Relaxed structures: Ba3Ga2Ge2

Biaxial strain was applied to Ba3Ga2Ge2 in the (001) plane. Positive strain is tensile. Indices refer to the conventional cell of the ordered crystal (Immm). The atoms and the rest of the lattice relaxed, so that the only stress is the imposed one.

Ba3Ga2Ge2 (Immm), relaxed in r2SCAN (VASP):
{"group": "Immm", "cell": {"a": 4.336, "b": 5.086, "c": 19.795}, "sites": [["Ba", "2a", 0, 0, 0], ["Ba", "4j", 0, 0.5, 0.3176], ["Ga", "4i", 0, 0, 0.4377], ["Ge", "4j", 0, 0.5, 0.1338]]}

Ba3Ga2Ge2 (Immm), relaxed in PBEsol (GPAW):
{"group": "Immm", "cell": {"a": 4.307, "b": 4.986, "c": 19.768}, "sites": [["Ba", "2a", 0, 0, 0], ["Ba", "4j", 0, 0.5, 0.3165], ["Ga", "4i", 0, 0, 0.4371], ["Ge", "4j", 0, 0.5, 0.1344]]}

Ba3Ga2Ge2 (Immm), -2.4% biaxial strain in the (001) plane, relaxed in r2SCAN (VASP):
{"group": "Immm", "cell": {"a": 4.231, "b": 4.964, "c": 20.128}, "sites": [["Ba", "2a", 0, 0, 0], ["Ba", "4j", 0, 0.5, 0.3171], ["Ga", "4i", 0, 0, 0.4381], ["Ge", "4j", 0, 0.5, 0.1324]]}

Ba3Ga2Ge2 (Immm), -2.4% biaxial strain in the (001) plane, relaxed in PBEsol (GPAW):
{"group": "Immm", "cell": {"a": 4.204, "b": 4.866, "c": 20.096}, "sites": [["Ba", "2a", 0, 0, 0], ["Ba", "4j", 0, 0.5, 0.3158], ["Ga", "4i", 0, 0, 0.4374], ["Ge", "4j", 0, 0.5, 0.1333]]}

Ba3Ga2Ge2 (Immm), -1.2% biaxial strain in the (001) plane, relaxed in r2SCAN (VASP):
{"group": "Immm", "cell": {"a": 4.283, "b": 5.025, "c": 19.954}, "sites": [["Ba", "2a", 0, 0, 0], ["Ba", "4j", 0, 0.5, 0.3173], ["Ga", "4i", 0, 0, 0.4379], ["Ge", "4j", 0, 0.5, 0.1331]]}

Ba3Ga2Ge2 (Immm), -1.2% biaxial strain in the (001) plane, relaxed in PBEsol (GPAW):
{"group": "Immm", "cell": {"a": 4.255, "b": 4.926, "c": 19.931}, "sites": [["Ba", "2a", 0, 0, 0], ["Ba", "4j", 0, 0.5, 0.3162], ["Ga", "4i", 0, 0, 0.4373], ["Ge", "4j", 0, 0.5, 0.1338]]}

Ba3Ga2Ge2 (Immm), +1.2% biaxial strain in the (001) plane, relaxed in r2SCAN (VASP):
{"group": "Immm", "cell": {"a": 4.388, "b": 5.147, "c": 19.645}, "sites": [["Ba", "2a", 0, 0, 0], ["Ba", "4j", 0, 0.5, 0.3179], ["Ga", "4i", 0, 0, 0.4374], ["Ge", "4j", 0, 0.5, 0.1344]]}

Ba3Ga2Ge2 (Immm), +1.2% biaxial strain in the (001) plane, relaxed in PBEsol (GPAW):
{"group": "Immm", "cell": {"a": 4.359, "b": 5.046, "c": 19.612}, "sites": [["Ba", "2a", 0, 0, 0], ["Ba", "4j", 0, 0.5, 0.3169], ["Ga", "4i", 0, 0, 0.4368], ["Ge", "4j", 0, 0.5, 0.1349]]}

Ba3Ga2Ge2 (Immm), +2.4% biaxial strain in the (001) plane, relaxed in r2SCAN (VASP):
{"group": "Immm", "cell": {"a": 4.44, "b": 5.208, "c": 19.502}, "sites": [["Ba", "2a", 0, 0, 0], ["Ba", "4j", 0, 0.5, 0.3182], ["Ga", "4i", 0, 0, 0.4372], ["Ge", "4j", 0, 0.5, 0.1349]]}

Ba3Ga2Ge2 (Immm), +2.4% biaxial strain in the (001) plane, relaxed in PBEsol (GPAW):
{"group": "Immm", "cell": {"a": 4.41, "b": 5.106, "c": 19.462}, "sites": [["Ba", "2a", 0, 0, 0], ["Ba", "4j", 0, 0.5, 0.3172], ["Ga", "4i", 0, 0, 0.4366], ["Ge", "4j", 0, 0.5, 0.1354]]}

Ba3Ga2Ge2 (Immm), +2.4% biaxial strain in the (001) plane, other dimensions held, relaxed in r2SCAN (VASP):
{"group": "Immm", "cell": {"a": 4.44, "b": 5.208, "c": 19.797}, "sites": [["Ba", "2a", 0, 0, 0], ["Ba", "4j", 0, 0.5, 0.3189], ["Ga", "4i", 0, 0, 0.4376], ["Ge", "4j", 0, 0.5, 0.134]]}

Ba3Ga2Ge2 (Immm), +2.4% biaxial strain in the (001) plane, other dimensions held, relaxed in PBEsol (GPAW):
{"group": "Immm", "cell": {"a": 4.41, "b": 5.106, "c": 19.767}, "sites": [["Ba", "2a", 0, 0, 0], ["Ba", "4j", 0, 0.5, 0.3179], ["Ga", "4i", 0, 0, 0.437], ["Ge", "4j", 0, 0.5, 0.1345]]}
